Relaxed crystal structures

NaCrO(AsO4) (C2/c), relaxed in r2SCAN+U:
{"group": "C2/c", "cell": {"a": 6.622, "b": 8.686, "c": 6.93, "beta": 114.08}, "sites": [["Na", "4e", 0, 0.3272, 0.25], ["Cr", "4a", 0, 0, 0], ["As", "4e", 0, 0.6841, 0.25], ["O", "4e", 0, 0.0531, 0.25], ["O", "8f", 0.107, 0.2088, 0.6099], ["O", "8f", 0.1908, 0.4348, 0.9212]]}

NaCrO(AsO4) (C2/c), relaxed in r2SCANh:
{"group": "C2/c", "cell": {"a": 6.601, "b": 8.66, "c": 6.901, "beta": 114.09}, "sites": [["Na", "4e", 0, 0.3265, 0.25], ["Cr", "4a", 0, 0, 0], ["As", "4e", 0, 0.6841, 0.25], ["O", "4e", 0, 0.0536, 0.25], ["O", "8f", 0.1057, 0.2083, 0.6097], ["O", "8f", 0.1914, 0.4345, 0.9204]]}

Rb2CrO3 (C2/c), relaxed in r2SCAN+U:
{"group": "C2/c", "cell": {"a": 10.313, "b": 7.317, "c": 5.432, "beta": 95.58}, "sites": [["Rb", "8f", 0.1617, 0.1451, 0.2248], ["Cr", "4e", 0, 0.5734, 0.25], ["O", "4e", 0, 0.8121, 0.25], ["O", "8f", 0.1156, 0.4648, 0.4748]]}

Rb2CrO3 (P21/m), relaxed in r2SCAN+U:
{"group": "P2_1/m", "cell": {"a": 6.876, "b": 5.788, "c": 11.558, "beta": 90.21}, "sites": [["Rb", "2e", 0.1155, 0.25, 0.2875], ["Rb", "2e", 0.1456, 0.25, 0.9433], ["Rb", "2e", 0.636, 0.25, 0.8636], ["Rb", "2e", 0.6835, 0.25, 0.5119], ["Cr", "2e", 0.2037, 0.25, 0.6598], ["Cr", "2e", 0.6447, 0.25, 0.1852], ["O", "2e", 0.2317, 0.25, 0.5132], ["O", "2e", 0.4241, 0.25, 0.1147], ["O", "2e", 0.834, 0.25, 0.0875], ["O", "2e", 0.9646, 0.25, 0.7061], ["O", "4f", 0.3376, 0.003, 0.7208]]}
